Relaxed surfaces of CdLu2O4 (Fd-3m)

Miller indices refer to the conventional cell with roughly a = 9.3 Å. A slab's termination, or an adsorbate's site, needn't be the most stable one. Unless it was free, the lattice is the bulk crystal's, which may come from another functional.

A (100) slab (12 Cd, 24 Lu and 48 O atoms), relaxed in r2SCAN:
84
Lattice="9.3555 0 0 0 9.3555 0 0 0 29.2733" pbc="T T F"
Cd 8.186 1.169 8.467
O 2.429 0.22 8.761
O 4.588 2.119 8.761
O 0.21 2.549 8.825
O 7.237 4.769 8.765
O 9.135 6.926 8.765
O 6.806 9.146 8.825
Lu 2.491 2.371 8.898
Lu 0.033 4.829 8.904
Lu 6.984 6.865 8.904
Lu 4.526 9.323 8.898
O 2.146 4.484 8.986
O 4.87 7.21 8.986
Cd 5.82 3.534 9.84
Cd 1.196 8.16 9.84
O 2.242 2.46 11.03
O 0.124 4.578 11.036
O 6.893 7.117 11.036
O 4.775 9.234 11.03
Lu 2.375 4.707 11.096
Lu 4.642 6.987 11.096
O 9.198 0.152 11.198
O 7.175 2.187 11.198
Lu 0.037 2.37 11.181
Lu 6.979 9.325 11.181
O 4.572 4.79 11.27
O 2.445 6.904 11.27
Cd 3.508 1.169 12.329
Cd 8.186 5.847 12.33
O 7.128 0.118 13.339
O 9.244 2.221 13.339
Lu 7.012 2.354 13.442
O 2.464 4.797 13.361
O 4.553 6.897 13.361
Lu 0.005 9.34 13.442
Lu 4.679 4.686 13.467
Lu 2.337 7.009 13.467
O 4.813 2.462 13.581
O 6.908 4.557 13.612
O 0.109 7.138 13.612
O 2.203 9.233 13.581
Cd 1.193 3.508 14.637
Cd 5.823 8.186 14.637
O 6.908 2.46 15.661
O 4.813 4.555 15.693
O 2.203 7.139 15.693
O 0.109 9.234 15.661
Lu 2.337 0.008 15.806
Lu 4.679 2.331 15.806
Lu 7.012 4.663 15.832
Lu 0.005 7.032 15.832
O 4.553 0.119 15.913
O 2.464 2.22 15.913
O 9.244 4.796 15.934
O 7.128 6.899 15.934
Cd 8.186 1.169 16.943
Cd 3.508 5.847 16.944
O 2.445 0.113 18.003
O 4.572 2.226 18.003
Lu 0.037 4.647 18.093
O 7.175 4.83 18.075
O 9.198 6.864 18.075
Lu 6.979 7.048 18.093
Lu 4.642 0.03 18.177
Lu 2.375 2.309 18.177
O 0.124 2.439 18.237
O 2.242 4.556 18.243
O 4.775 7.138 18.243
O 6.893 9.255 18.237
Cd 5.82 3.482 19.434
Cd 1.196 8.212 19.434
O 2.146 2.532 20.287
O 4.87 9.162 20.287
Lu 6.984 0.151 20.37
Lu 0.033 2.187 20.37
O 0.21 4.468 20.449
Lu 2.491 4.645 20.376
Lu 4.526 7.049 20.376
O 6.806 7.227 20.449
O 9.135 0.091 20.508
O 7.237 2.248 20.508
O 4.588 4.898 20.512
O 2.429 6.796 20.512
Cd 8.186 5.847 20.806

A (100) slab (6 Cd, 12 Lu and 24 O atoms), relaxed in r2SCAN with the first 14 atoms held:
42
Lattice="6.6154 0 0 0 6.6154 0 0 0 28.2246" pbc="T T F"
Cd 1.654 3.308 12.298
O 4.962 1.483 13.346
O 4.962 5.132 13.346
Lu 0 0 13.467
Lu 3.308 0 13.467
O 1.654 1.483 13.588
O 1.654 5.132 13.588
Cd 4.962 3.308 14.637
O 0.171 0 15.685
O 3.137 0 15.685
Lu 1.654 1.654 15.806
Lu 1.654 4.962 15.806
O 0.171 3.308 15.927
O 3.137 3.308 15.927
Cd 4.962 0 8.035
O 1.654 1.869 8.728
O 1.654 4.746 8.728
O 4.962 1.917 8.859
Lu 0.095 3.308 8.89
Lu 3.213 3.308 8.89
O 4.962 4.698 8.859
Cd 1.654 0 9.876
O 3.475 3.308 10.984
O 6.448 3.308 10.984
O 3.509 0 11.185
O 6.414 0 11.185
Lu 4.962 1.65 11.183
Lu 4.962 4.966 11.183
Cd 4.962 0 17.038
O 1.654 1.816 17.982
O 1.654 4.799 17.982
O 4.962 1.826 18.231
Lu 0.03 3.308 18.202
Lu 3.278 3.308 18.202
O 4.962 4.789 18.231
Cd 1.654 0 19.449
O 3.605 3.308 20.314
O 6.318 3.308 20.314
O 3.553 0 20.449
O 6.37 0 20.449
Lu 4.962 1.611 20.382
Lu 4.962 5.005 20.382

A (311) slab (8 Cd, 16 Lu and 32 O atoms), relaxed in r2SCAN with the first 22 atoms held:
56
Lattice="6.6154 0 0 -3.3077 10.9703 0 0 0 26.5232" pbc="T T F"
Lu 1.654 2.493 11.255
Lu 0 7.978 11.255
Lu 3.308 7.978 11.255
Cd 4.962 0.499 11.608
O -1.654 9.371 11.778
O 1.654 9.268 11.997
O 0.171 3.938 12.07
O 3.137 3.938 12.07
Lu 1.654 5.485 12.666
O 1.654 1.702 13.334
O 0.171 7.033 13.262
O 3.137 7.033 13.262
O 4.962 1.599 13.553
Cd -1.654 10.472 13.723
Lu 0 2.992 14.076
Lu 3.308 2.992 14.076
Lu 1.654 8.477 14.076
Cd -1.654 6.482 14.429
O 1.654 4.385 14.599
O 4.962 4.282 14.818
O 0.171 9.922 14.89
O 3.137 9.922 14.89
O 3.326 6.335 7.553
O 4.975 0.749 7.772
O 1.65 0.73 8.006
Lu -1.853 7.413 8.432
Lu -0.049 1.985 8.499
Lu 3.36 1.966 8.47
Cd 1.627 9.748 8.471
O 4.943 3.345 8.998
Cd 2.251 5.336 8.984
O -0.207 8.85 9.131
O 1.658 3.305 9.156
O 3.496 8.92 9.207
Lu -1.633 10.49 9.776
O 0.162 1.039 10.407
O 3.163 1.041 10.398
O -1.687 6.675 10.39
O 1.658 6.607 10.712
Cd 4.987 4.403 10.899
Lu 4.904 0.454 15.57
O -0.212 2.059 16.048
O 3.476 2.084 16.073
O 1.758 7.678 16.108
O -1.605 7.5 16.419
Cd 1.795 5.513 16.679
Cd 1.614 1.263 16.818
Lu 3.419 9.043 16.803
Lu 4.945 3.581 16.855
Lu 0.104 8.972 17.183
O 1.791 10.305 17.338
O -1.594 10.272 17.423
O -0.088 4.811 17.526
O 3.636 4.991 17.703
Lu -1.305 6.325 18.193
O -0.123 7.816 18.845

A (111) slab (8 Cd, 16 Lu and 32 O atoms), relaxed in r2SCAN:
56
Lattice="6.6154 0 0 0 11.4581 0 0 0 26.0428" pbc="T T F"
Lu 4.962 2.856 7.778
O 4.962 1.215 8.909
O 3.532 3.653 8.915
O 6.391 3.653 8.915
Cd 4.962 10.462 8.907
Cd 1.654 4.687 9.105
O 0.127 9.501 9.082
O 3.18 9.501 9.082
O 1.654 6.704 9.174
O 1.654 1.027 9.284
O 4.962 6.6 9.275
Lu 0.01 7.661 10.148
Lu 3.297 7.661 10.148
Lu 1.654 10.472 10.159
Lu 0.038 1.849 10.401
Lu 3.27 1.849 10.401
Lu 4.962 4.838 10.419
O 4.962 2.846 11.42
O 1.654 8.599 11.394
O 1.654 2.752 11.548
O 0.138 0.096 11.616
O 3.17 0.096 11.616
O 3.482 5.798 11.636
O 6.441 5.798 11.636
O 4.962 8.418 11.572
Cd 1.654 4.842 12.429
Cd 4.962 10.454 12.474
Lu 4.962 6.823 12.973
Lu 1.654 0.816 13.07
Cd 4.962 2.796 13.613
Cd 1.654 8.643 13.569
O 0.174 1.84 14.407
O 3.133 1.84 14.407
O 3.445 7.542 14.427
O 6.478 7.542 14.427
O 4.962 4.887 14.494
O 1.654 10.679 14.471
O 1.654 4.793 14.622
O 4.962 10.497 14.648
Lu 1.654 2.801 15.624
Lu 3.345 5.79 15.642
Lu 6.578 5.79 15.642
Lu 4.962 8.625 15.884
Lu 3.318 11.436 15.895
Lu 6.605 11.436 15.895
O 1.654 1.039 16.768
O 4.962 6.612 16.758
O 4.962 0.935 16.869
Cd 4.962 2.951 16.938
O 3.435 9.596 16.961
O 6.488 9.596 16.961
O 0.224 3.986 17.128
O 3.084 3.986 17.128
O 1.654 6.423 17.134
Cd 1.654 8.635 17.135
Lu 1.654 4.783 18.265

A (310) slab (14 Cd, 28 Lu and 56 O atoms), relaxed in r2SCAN with the first 42 atoms held:
98
Lattice="9.3555 0 0 0 14.7924 0 0 0 25.0842" pbc="T T F"
O 7.137 4.59 10.578
O 6.896 11.987 10.578
O 2.218 4.285 10.731
Lu 0 4.438 10.655
O 2.46 11.681 10.731
Lu 4.678 11.834 10.655
O 9.235 6.58 11.242
O 4.799 13.976 11.242
Cd 5.847 2.958 11.394
Lu 7.017 6.657 11.394
Cd 8.186 10.355 11.394
Lu 7.017 14.053 11.394
O 4.799 6.733 11.547
O 9.235 14.129 11.547
Lu 0 1.479 12.134
O 2.218 1.632 12.058
Lu 4.678 8.875 12.134
O 2.46 9.028 12.058
O 7.137 1.326 12.21
O 6.896 8.723 12.21
O 0.121 3.622 12.721
O 4.557 11.018 12.721
Cd 3.508 0 12.874
Lu 2.339 3.698 12.874
Cd 1.169 7.396 12.874
Lu 2.339 11.094 12.874
O 4.557 3.774 13.026
O 0.121 11.171 13.026
O 6.896 6.07 13.537
O 7.137 13.466 13.537
Lu 4.678 5.917 13.613
Lu 0 13.313 13.613
O 2.46 5.764 13.69
O 2.218 13.16 13.69
O 9.235 0.663 14.2
O 4.799 8.059 14.2
Lu 7.017 0.74 14.353
Cd 8.186 4.438 14.353
Lu 7.017 8.136 14.353
Cd 5.847 11.834 14.353
O 4.799 0.816 14.506
O 9.235 8.212 14.506
O 6.784 3.184 7.627
O 7.249 10.581 7.627
O 2.692 2.696 7.745
O 1.986 10.092 7.745
Lu 4.619 3.279 7.845
Lu 0.058 10.675 7.845
O 4.901 5.223 8.41
O 9.132 12.619 8.41
Lu 7.054 5.155 8.479
Lu 6.98 12.552 8.479
Cd 7.812 1.735 8.739
O 9.158 5.348 8.707
Cd 6.222 9.131 8.739
O 4.875 12.744 8.707
O 7.179 7.282 9.257
Lu 0.147 7.354 9.29
O 6.854 14.678 9.257
Lu 4.53 14.75 9.29
O 2.486 0.123 9.447
O 2.192 7.519 9.447
Lu 2.248 2.204 9.676
O 4.631 2.181 9.707
O 0.047 9.578 9.707
Lu 2.43 9.6 9.676
Cd 3.485 5.91 9.865
Cd 1.193 13.306 9.865
O 0.042 2.302 10.093
O 4.636 9.699 10.093
O 2.51 3.16 15.094
O 2.167 10.556 15.094
O 6.967 2.807 15.245
Lu 4.693 3 15.177
O 7.066 10.203 15.245
Lu 9.34 10.396 15.177
Lu 2.179 5.248 15.719
Lu 2.498 12.644 15.719
Cd 1.312 1.55 15.811
O 4.484 5.135 15.761
Cd 3.366 8.947 15.811
O 0.193 12.531 15.761
O 0.079 5.322 15.955
O 4.598 12.719 15.955
Lu 4.627 0.029 16.48
O 6.874 0.148 16.503
Lu 0.051 7.425 16.48
O 7.16 7.544 16.503
O 2.197 7.206 16.553
O 2.481 14.603 16.553
Cd 5.024 6.84 16.857
Cd 9.01 14.236 16.857
O 5.032 2.079 17.154
Lu 7.163 2.125 17.198
Lu 6.87 9.521 17.198
O 9.002 9.476 17.154
O 9.168 1.474 17.443
O 4.865 8.87 17.443
